Relaxed crystal structures

SnSO4 (Pnma), relaxed in HSE06:
{"group": "Pnma", "cell": {"a": 9.498, "b": 5.236, "c": 7.902}, "sites": [["Sn", "4c", 0.1822, 0.25, 0.2651], ["S", "4c", 0.1064, 0.25, 0.6877], ["O", "4c", 0.9595, 0.25, 0.6381], ["O", "4c", 0.2031, 0.25, 0.539], ["O", "8d", 0.1389, 0.0202, 0.7899]]}

KSnOF3 (Pnma), relaxed in HSE06:
{"group": "Pnma", "cell": {"a": 12.782, "b": 7.41, "c": 8.329}, "sites": [["K", "4c", 0.5095, 0.25, 0.1253], ["K", "4c", 0.5179, 0.25, 0.6247], ["Sn", "8d", 0.2483, -0.0004, 0.1253], ["O", "4c", 0.291, 0.25, 0.1495], ["O", "4c", 0.2038, 0.75, 0.1022], ["F", "8d", 0.2564, 0.9668, 0.3753], ["F", "8d", 0.401, 0.9406, 0.1155], ["F", "8d", 0.0951, 0.0579, 0.134]]}

NaSnOF3 (P21/c), relaxed in HSE06:
{"group": "P2_1/c", "cell": {"a": 8.359, "b": 5.569, "c": 7.296, "beta": 100.9}, "sites": [["Na", "4e", 0.6362, 0.3012, 0.3808], ["Sn", "4e", 0.8257, 0.7546, 0.1951], ["O", "4e", 0.8272, 0.8687, 0.9446], ["F", "4e", 0.0417, 0.5595, 0.1988], ["F", "4e", 0.6905, 0.466, 0.1084], ["F", "4e", 0.6241, 0.9571, 0.1891]]}

NaSnOF3 (Pnma), relaxed in HSE06:
{"group": "Pnma", "cell": {"a": 11.682, "b": 7.285, "c": 8.002}, "sites": [["Na", "4c", 0.4983, 0.25, 0.1188], ["Na", "4c", 0.5163, 0.25, 0.5912], ["Sn", "8d", 0.2405, -0.0008, 0.1268], ["O", "4c", 0.2908, 0.25, 0.1651], ["O", "4c", 0.1826, 0.75, 0.1061], ["F", "8d", 0.2917, 0.9448, 0.3738], ["F", "8d", 0.3998, 0.9402, 0.0644], ["F", "8d", 0.0738, 0.0627, 0.1557]]}

KNaSn2O2F6 (Pnma), relaxed in HSE06:
{"group": "Pnma", "cell": {"a": 12.225, "b": 7.333, "c": 8.131}, "sites": [["Na", "4c", 0.506, 0.25, 0.1172], ["K", "4c", 0.5192, 0.25, 0.629], ["Sn", "8d", 0.2511, 0.0005, 0.1293], ["O", "4c", 0.3036, 0.25, 0.1506], ["O", "4c", 0.2016, 0.75, 0.1062], ["F", "8d", 0.2831, 0.9565, 0.3795], ["F", "8d", 0.4075, 0.9385, 0.087], ["F", "8d", 0.0942, 0.064, 0.1715]]}

RbNaSn2O2F6 (Pnma), relaxed in HSE06:
{"group": "Pnma", "cell": {"a": 12.542, "b": 7.362, "c": 8.149}, "sites": [["Na", "4c", 0.5089, 0.25, 0.1096], ["Rb", "4c", 0.516, 0.25, 0.6183], ["Sn", "8d", 0.2553, 0.0012, 0.1358], ["O", "4c", 0.3074, 0.25, 0.1499], ["O", "4c", 0.2094, 0.75, 0.1169], ["F", "8d", 0.2846, 0.9636, 0.387], ["F", "8d", 0.4079, 0.9407, 0.0903], ["F", "8d", 0.1031, 0.065, 0.1832]]}

KLiSn2O2F6 (Pnma), relaxed in HSE06:
{"group": "Pnma", "cell": {"a": 12.321, "b": 7.344, "c": 7.92}, "sites": [["Li", "4c", 0.5742, 0.25, 0.2276], ["K", "4c", 0.4802, 0.25, 0.7727], ["Sn", "8d", 0.2476, 0.0001, 0.0217], ["O", "4c", 0.2973, 0.25, 0.0012], ["O", "4c", 0.199, 0.75, 0.0437], ["F", "8d", 0.3081, 0.9919, 0.2712], ["F", "8d", 0.3964, 0.9283, -0.056], ["F", "8d", 0.1004, 0.0692, 0.1067]]}

KNa3Sn4O4F12 (Pmc21), relaxed in HSE06:
{"group": "Pmc2_1", "cell": {"a": 7.325, "b": 8.124, "c": 12.031}, "sites": [["K", "2a", 0, 0.3722, 0.5173], ["Na", "2a", 0, 0.8623, 0.5025], ["Na", "2b", 0.5, 0.6203, 0.4925], ["Na", "2b", 0.5, 0.0502, 0.5008], ["Sn", "4c", 0.7495, 0.886, 0.247], ["Sn", "4c", 0.7487, 0.6165, 0.7474], ["O", "2a", 0, 0.9025, 0.2998], ["O", "2b", 0.5, 0.5963, 0.6928], ["O", "2b", 0.5, 0.8701, 0.192], ["O", "2a", 0, 0.6378, 0.7959], ["F", "4c", 0.7073, 0.1342, 0.2837], ["F", "4c", 0.7893, 0.3639, 0.7133], ["F", "4c", 0.6823, 0.8459, 0.4058], ["F", "4c", 0.811, 0.6618, 0.5888], ["F", "4c", 0.8095, 0.9316, 0.087], ["F", "4c", 0.6881, 0.5675, 0.9049]]}
